Relaxed structures from a DFT study of one Nb atom on free-standing monolayer 1H-WS2 with two neighbouring empty S columns

They can include metastable forms and reference structures, such as a clean host or a free molecule. Learned potentials proposed many of the starting structures, and made any amorphous part.

A slab (NbS50W27, net moment 3 μB), relaxed in r2SCAN+rVV10:
78
Lattice="14.2655 8.2362 0 -14.2655 8.2362 0 0 0 17" pbc="T T F"
S -2.351 4.155 6.843
S -2.248 15.149 6.824
S 2.18 1.267 6.919
S -5.567 4.103 6.92
S 0.721 4.078 6.869
S 3.924 4.069 6.934
S 7.119 4.126 6.937
S 2.376 6.845 6.914
S -10.453 6.883 6.935
S -7.202 6.871 6.927
S -4 6.884 6.899
S -0.802 6.89 6.893
S 5.565 6.861 6.943
S 8.786 6.892 6.949
S -8.807 9.609 6.945
S -5.593 9.624 6.922
S -2.391 9.632 6.896
S 0.8 9.615 6.903
S 3.968 9.614 6.927
S 7.172 9.615 6.946
S 10.41 9.605 6.912
S -3.952 12.374 6.903
S -0.743 12.397 6.875
S 2.323 12.411 6.905
S 5.511 12.361 6.937
W -0.528 15.748 8.328
W 0.593 2.242 8.434
W -2.276 2.338 8.424
W -3.975 5.042 8.446
W -0.808 5.042 8.438
W -2.318 13.297 8.432
W 0.757 13.379 8.449
W 3.842 2.244 8.496
W -7.161 5.037 8.486
W 2.335 4.998 8.465
W 5.523 5.02 8.496
W -12.114 7.707 8.476
W -8.806 7.782 8.492
W -5.59 7.786 8.474
W -2.397 7.797 8.455
W 0.786 7.782 8.463
W 3.958 7.775 8.487
W 7.172 7.784 8.502
W 10.442 7.798 8.479
W -7.182 10.526 8.492
W -3.972 10.541 8.467
W -0.787 10.539 8.455
W 2.363 10.542 8.472
W 5.552 10.526 8.496
W 8.782 10.521 8.494
W -5.523 13.282 8.484
W 3.892 13.293 8.486
S 0.717 4.039 10.008
S -5.541 4.127 10.03
S -2.37 4.111 10
S 3.901 4.084 10.037
S 7.129 4.126 10.047
S 2.354 6.839 10.03
S -10.464 6.881 10.041
S -7.187 6.873 10.042
S -3.982 6.871 10.017
S -0.81 6.873 10.012
S 5.554 6.861 10.049
S 8.808 6.883 10.036
S -8.805 9.606 10.047
S -5.571 9.62 10.033
S -2.379 9.628 10.02
S 0.785 9.614 10.023
S 3.948 9.617 10.044
S -3.916 12.381 10.02
S -0.747 12.407 10.01
S 2.296 12.414 10.031
S 5.51 12.369 10.043
S -2.114 15.147 10.043
S 2.084 1.244 10.077
S 7.175 9.619 10.054
S 10.497 9.597 10.08
Nb -0.962 0.97 10.176

A slab (NbS50W27, net moment 3 μB), relaxed in r2SCAN+rVV10:
78
Lattice="14.2655 8.2362 0 -14.2655 8.2362 0 0 0 17" pbc="T T F"
S 12 6.967 6.824
S 2.428 12.375 6.844
S 2.192 1.273 6.918
S 0.74 3.996 6.935
S -5.533 4.138 6.904
S -2.35 4.059 6.905
S 3.924 4.057 6.946
S -10.366 6.837 6.869
S -0.799 6.845 6.938
S 2.355 6.817 6.928
S 5.544 6.833 6.924
S -7.143 6.888 6.915
S -3.95 6.883 6.928
S 8.745 6.879 6.905
S -8.774 9.617 6.935
S -5.536 9.642 6.944
S 0.775 9.617 6.922
S 3.967 9.583 6.9
S 7.152 9.602 6.897
S 10.37 9.646 6.876
S -2.347 9.657 6.948
S 5.572 12.349 6.894
S -7.127 12.355 6.939
S -0.736 12.467 6.914
S -3.898 12.415 6.951
W 13.379 8.156 8.328
W -2.295 2.219 8.449
W -12.021 7.645 8.431
W 10.362 7.832 8.433
W 2.385 10.526 8.448
W 0.893 13.35 8.426
W 3.968 13.268 8.439
W 0.622 2.146 8.475
W -7.128 5.043 8.463
W -3.949 5.028 8.473
W -0.802 4.977 8.486
W 2.342 4.972 8.493
W 5.531 5.006 8.493
W 8.747 5.065 8.486
W -8.764 7.776 8.465
W -5.548 7.793 8.488
W -2.368 7.798 8.497
W 0.788 7.769 8.487
W 3.953 7.755 8.475
W 7.149 7.778 8.469
W -10.397 10.457 8.496
W -7.151 10.526 8.497
W 5.56 10.514 8.456
W 8.739 10.538 8.456
W -3.933 10.572 8.503
W -0.757 10.598 8.495
W -2.285 13.398 8.481
S -2.36 4.034 10.031
S 0.733 3.986 10.041
S -5.541 4.125 10.024
S 3.921 4.06 10.047
S 7.143 4.127 10.048
S -0.793 6.839 10.044
S 2.364 6.828 10.043
S -10.404 6.854 10.006
S -7.16 6.872 10.031
S -3.957 6.864 10.045
S 5.551 6.854 10.034
S 8.77 6.907 10.022
S 12.068 7.086 10.043
S -8.773 9.589 10.038
S 0.809 9.627 10.031
S 3.965 9.605 10.019
S 7.154 9.614 10.022
S 10.377 9.638 10.011
S -3.894 12.44 10.037
S 2.381 12.381 10.001
S 5.553 12.351 10.013
S -12.144 9.434 10.077
S -5.541 9.632 10.05
S -2.342 9.657 10.055
S -0.7 12.545 10.081
Nb 0.37 15.178 10.176

A slab (NbS50W27, net moment 3 μB), relaxed in r2SCAN+rVV10:
78
Lattice="14.2655 8.2362 0 -14.2655 8.2362 0 0 0 17" pbc="T T F"
S -2.315 15.124 6.843
S -2.336 4.173 6.895
S -3.972 6.887 6.948
S -2.358 9.619 6.947
S -3.921 12.358 6.946
S -0.68 12.39 6.925
S 2.388 12.367 6.937
S 0.724 3.991 7.025
S 3.911 4.032 7.003
S -5.552 4.104 6.962
S -10.395 6.838 6.983
S 2.377 6.801 6.987
S 5.561 6.826 6.99
S -7.17 6.858 6.97
S -0.779 6.852 6.975
S 8.771 6.872 6.984
S -12.134 9.413 7.044
S -8.791 9.581 6.992
S -5.566 9.614 6.962
S 0.818 9.579 6.96
S 3.982 9.572 6.974
S 7.167 9.588 6.982
S 10.374 9.612 6.958
S -7.134 12.342 6.979
S 5.549 12.327 6.976
Nb -0.482 15.823 8.259
W -2.364 2.389 8.499
W -7.137 5.022 8.529
W -0.81 5.02 8.544
W 5.532 4.987 8.544
W -3.964 5.053 8.499
W 3.969 7.742 8.543
W -8.763 7.753 8.547
W -5.564 7.781 8.52
W -2.375 7.791 8.517
W 0.803 7.758 8.535
W 7.168 7.759 8.544
W 10.402 7.8 8.52
W -7.158 10.508 8.532
W -3.945 10.531 8.51
W -0.755 10.531 8.505
W 2.39 10.507 8.522
W 5.566 10.496 8.539
W 8.758 10.517 8.536
W 3.949 13.245 8.538
W -5.506 13.268 8.522
W -2.268 13.288 8.459
W 0.882 13.348 8.484
W 2.341 4.968 8.556
W -11.998 7.568 8.564
W -10.402 10.431 8.558
W 0.635 2.191 8.667
S -3.877 12.381 10.05
S -0.696 12.418 10.042
S -2.147 15.147 10.038
W -1.125 0.929 10.053
S 3.927 4.044 10.101
S -5.535 4.123 10.078
S -2.403 4.136 10.092
S 0.739 4.051 10.149
S -10.371 6.812 10.133
S 2.374 6.822 10.105
S 5.565 6.827 10.099
S -7.148 6.856 10.092
S -3.969 6.877 10.074
S -0.8 6.872 10.093
S 8.799 6.861 10.079
S -8.765 9.584 10.096
S -5.546 9.616 10.077
S -2.354 9.632 10.072
S 0.804 9.602 10.081
S 3.969 9.586 10.096
S 7.171 9.593 10.101
S 10.42 9.603 10.128
S -7.112 12.341 10.087
S 5.554 12.33 10.096
S 2.346 12.373 10.086
S -12.036 9.435 10.157

A slab (NbS50W27, net moment 3 μB), relaxed in r2SCAN+rVV10:
78
Lattice="14.2655 8.2362 0 -14.2655 8.2362 0 0 0 17" pbc="T T F"
S 11.916 6.883 6.821
S 1.942 1.125 7.007
S 3.881 4.013 7.022
S -5.531 4.123 6.995
S -2.35 4.114 6.978
S 0.704 4.094 6.951
S 7.116 4.111 7.007
S -10.37 6.804 6.952
S 2.367 6.832 7.001
S 5.552 6.827 7.006
S -7.168 6.875 7.001
S -3.972 6.889 6.998
S -0.808 6.904 6.992
S 8.778 6.889 7.001
S -8.852 9.595 7.022
S -5.579 9.635 7.006
S 0.802 9.625 6.994
S 3.978 9.592 6.997
S 7.185 9.594 6.992
S -2.367 9.666 6.992
S 10.452 9.656 7
S 5.573 12.325 6.992
S -3.913 12.398 7.002
S 2.385 12.385 6.978
S -0.68 12.464 6.999
Nb 13.99 8.078 7.297
W 3.758 2.173 8.549
W 10.427 7.827 8.529
W 8.78 10.529 8.548
W -0.759 10.579 8.548
W -2.277 13.357 8.529
W -2.178 2.366 8.551
W 0.486 2.401 8.59
W -7.127 5.031 8.556
W -3.952 5.046 8.554
W 2.315 4.981 8.559
W 5.507 4.987 8.56
W -0.816 5.067 8.559
W 8.745 5.052 8.551
W -11.946 7.461 8.59
W -8.796 7.755 8.56
W -5.57 7.796 8.558
W -2.386 7.827 8.555
W 0.791 7.789 8.555
W 3.964 7.755 8.557
W 7.169 7.767 8.554
W -7.196 10.516 8.561
W 2.391 10.531 8.554
W 5.583 10.497 8.555
W -3.957 10.566 8.554
W 3.978 13.237 8.559
W 0.957 13.408 8.551
W 14.044 8.113 9.574
S 3.875 4.007 10.095
S -5.528 4.117 10.111
S -2.355 4.108 10.133
S 7.124 4.116 10.109
S 2.367 6.837 10.113
S 5.556 6.832 10.11
S -7.164 6.872 10.114
S -3.97 6.888 10.114
S -0.809 6.91 10.121
S 8.805 6.896 10.089
S -8.86 9.593 10.095
S -5.574 9.637 10.11
S 0.799 9.631 10.111
S 3.977 9.594 10.114
S 7.191 9.595 10.113
S 10.454 9.644 10.082
S -2.363 9.671 10.113
S 5.577 12.321 10.121
S -3.894 12.418 10.089
S 2.377 12.383 10.133
S -0.689 12.472 10.082
S 1.844 1.067 10.175
S 0.706 4.114 10.179
S -10.352 6.795 10.179
S 12.024 6.945 10.163

A slab (NbS50W27, net moment 1 μB), relaxed in r2SCAN+rVV10:
78
Lattice="14.2655 8.2362 0 -14.2655 8.2362 0 0 0 17" pbc="T T F"
S 0.843 0.49 6.704
S -5.546 4.133 7.049
S -2.341 4.132 6.999
S 0.834 4.051 7.016
S -3.976 6.902 7.047
S -0.768 6.88 7.043
S -0.74 12.389 7.035
S 2.337 12.411 7.042
S -2.264 15.134 6.952
S 7.142 4.139 7.129
S 2.408 6.825 7.095
S -7.184 6.917 7.079
S 5.579 6.852 7.114
S 8.794 6.894 7.105
S -10.43 6.97 7.071
S -2.371 9.638 7.059
S 0.815 9.61 7.06
S 3.979 9.605 7.07
S 7.171 9.614 7.073
S 10.414 9.627 7.055
S -5.57 9.655 7.096
S -3.918 12.392 7.088
S 5.53 12.381 7.056
S 3.941 4.052 7.157
S -8.827 9.66 7.166
W -0.375 15.721 8.335
W 0.983 2.118 8.454
W -2.309 2.35 8.623
W -0.793 5.014 8.569
W -7.143 5.059 8.61
W -3.949 5.054 8.586
W -12.08 7.796 8.62
W -5.561 7.806 8.63
W -2.368 7.794 8.606
W 0.813 7.777 8.623
W 10.448 7.828 8.616
W -0.768 10.538 8.617
W 2.386 10.545 8.618
W 5.563 10.542 8.621
W 8.772 10.539 8.617
W -3.939 10.554 8.642
W -2.277 13.333 8.604
W 0.766 13.334 8.602
W 3.912 13.316 8.597
W 2.36 4.986 8.665
W 5.554 5.036 8.696
W 8.771 5.063 8.662
W -8.789 7.812 8.661
W 3.981 7.78 8.653
W 7.186 7.8 8.653
W -7.147 10.546 8.688
W 3.895 2.3 8.788
S 0.708 3.97 10.13
S -2.058 15.261 10.143
Nb -0.613 0.997 10.194
S -5.533 4.145 10.158
S -2.354 4.136 10.166
S 7.172 4.147 10.238
S -0.784 6.844 10.152
S -10.428 6.869 10.181
S -7.16 6.879 10.184
S -3.956 6.875 10.165
S 2.372 6.851 10.203
S 5.584 6.895 10.224
S 8.833 6.916 10.19
S -5.527 9.627 10.209
S -2.349 9.619 10.184
S 0.813 9.617 10.177
S 3.974 9.638 10.189
S 7.176 9.648 10.188
S 10.418 9.638 10.194
S -3.873 12.41 10.192
S -0.723 12.403 10.187
S 2.349 12.418 10.172
S 5.523 12.391 10.157
S 3.948 4.135 10.29
S -12.072 9.466 10.296
S -8.735 9.605 10.276

A slab (NbS50W27, net moment 3 μB), relaxed in r2SCAN+rVV10:
78
Lattice="14.2655 8.2362 0 -14.2655 8.2362 0 0 0 17" pbc="T T F"
S 1.056 0.66 6.788
S -10.34 6.826 6.939
S -0.715 12.48 6.909
W 0.156 14.915 6.925
S 0.714 4.116 6.956
S -5.538 4.155 7.031
S -2.384 4.167 7.011
S 7.135 4.151 7.035
S 2.384 6.833 7.041
S -7.17 6.907 7.025
S -3.982 6.925 7.011
S -0.799 6.93 7.002
S 5.57 6.85 7.043
S 12.03 7.021 6.982
S 0.835 9.617 7.021
S 4.003 9.58 7.04
S 7.19 9.617 7.04
S -5.571 9.668 7.015
S -2.359 9.68 6.997
S 10.429 9.703 7.045
S 2.435 12.297 7.006
S 5.593 12.332 7.021
S -3.916 12.441 7.011
S 3.892 4.029 7.066
S 8.81 6.942 7.054
S -8.848 9.631 7.057
W -11.998 7.464 8.447
W 0.378 2.401 8.522
W -0.743 10.584 8.55
W -2.271 13.361 8.543
W 3.826 2.233 8.644
W -2.267 2.434 8.612
W 2.329 4.985 8.594
W 5.526 5.016 8.593
W -7.128 5.063 8.585
W -3.972 5.104 8.587
W -0.821 5.104 8.567
W 8.764 5.088 8.581
W -8.803 7.794 8.574
W -5.569 7.836 8.573
W -2.383 7.848 8.564
W 0.794 7.795 8.582
W 3.979 7.755 8.601
W 7.177 7.793 8.6
W 10.433 7.9 8.616
W -7.174 10.547 8.578
W 2.422 10.501 8.608
W 5.59 10.512 8.599
W -3.944 10.597 8.558
W 8.77 10.566 8.6
W 0.953 13.226 8.588
W 3.988 13.241 8.567
Nb 13.585 8.16 8.699
S 1.946 1.16 9.888
S 7.146 4.142 10.135
S -10.422 6.83 10.124
S 2.363 6.835 10.148
S -7.176 6.915 10.129
S -3.975 6.944 10.139
S -0.811 6.929 10.138
S 8.807 6.922 10.143
S 0.791 9.631 10.141
S -5.552 9.674 10.125
S -2.348 9.691 10.114
S -3.882 12.436 10.109
S -0.71 12.442 10.118
S 5.58 12.359 10.146
S 0.684 4.079 10.162
S 3.905 4.059 10.16
S -5.54 4.168 10.15
S -2.367 4.196 10.177
S 5.573 6.844 10.157
S 12.052 6.964 10.181
S -8.814 9.625 10.15
S 4.005 9.582 10.167
S 7.188 9.62 10.163
S 10.428 9.707 10.176
S 2.486 12.348 10.212

A slab (NbS50W27, net moment 5 μB), relaxed in r2SCAN+rVV10:
78
Lattice="14.2655 8.2362 0 -14.2655 8.2362 0 0 0 17" pbc="T T F"
Nb -1.283 0.952 6.751
S -13.143 8.833 6.772
S -2.199 15.153 6.94
S 8.789 6.886 7.044
S 10.383 9.658 6.986
S 0.751 3.992 7.067
S 3.921 4.029 7.117
S -2.374 4.143 7.068
S -5.547 4.165 7.077
S 2.379 6.802 7.091
S 5.565 6.846 7.07
S -10.413 6.902 7.091
S -7.177 6.905 7.105
S -3.969 6.898 7.092
S -0.786 6.875 7.085
S -8.808 9.616 7.128
S -5.548 9.638 7.093
S -2.349 9.643 7.082
S 0.815 9.607 7.083
S 3.968 9.599 7.072
S 7.158 9.623 7.053
S -7.114 12.36 7.082
S -3.876 12.397 7.079
S -0.679 12.425 7.074
S 2.362 12.399 7.084
S 5.55 12.369 7.072
W -0.477 15.884 8.549
W 0.521 2.209 8.604
W -2.337 2.371 8.642
W -0.796 5.026 8.64
W 5.547 5.017 8.635
W -7.141 5.052 8.644
W 8.779 5.067 8.616
W -2.368 7.807 8.648
W 0.806 7.769 8.643
W 3.976 7.758 8.631
W 7.185 7.786 8.607
W 10.426 7.838 8.562
W -7.146 10.536 8.649
W 2.394 10.528 8.642
W 5.564 10.523 8.623
W -3.931 10.565 8.64
W -0.751 10.559 8.637
W 8.754 10.552 8.606
W -2.242 13.347 8.62
W 3.953 13.279 8.637
W 2.351 4.947 8.651
W -3.958 5.063 8.654
W -12.073 7.555 8.652
W -8.789 7.8 8.671
W -5.56 7.809 8.654
W -10.365 10.484 8.719
W 0.873 13.376 8.657
S 8.831 6.913 10.143
S 12.138 7.024 10.134
S -12.127 9.454 10.079
S 0.711 4.001 10.202
S -5.544 4.12 10.195
S 3.953 4.076 10.23
S 7.169 4.148 10.185
S -2.338 4.165 10.249
S -10.415 6.839 10.236
S 2.384 6.815 10.192
S -7.165 6.884 10.211
S -3.964 6.898 10.212
S -0.78 6.871 10.201
S 5.589 6.862 10.179
S -8.757 9.627 10.242
S 0.814 9.612 10.199
S 3.984 9.597 10.192
S 7.178 9.615 10.17
S 10.389 9.619 10.162
S -5.538 9.651 10.206
S -2.349 9.653 10.204
S 5.55 12.349 10.194
S -3.872 12.43 10.174
S -0.694 12.442 10.203
S 2.379 12.392 10.22
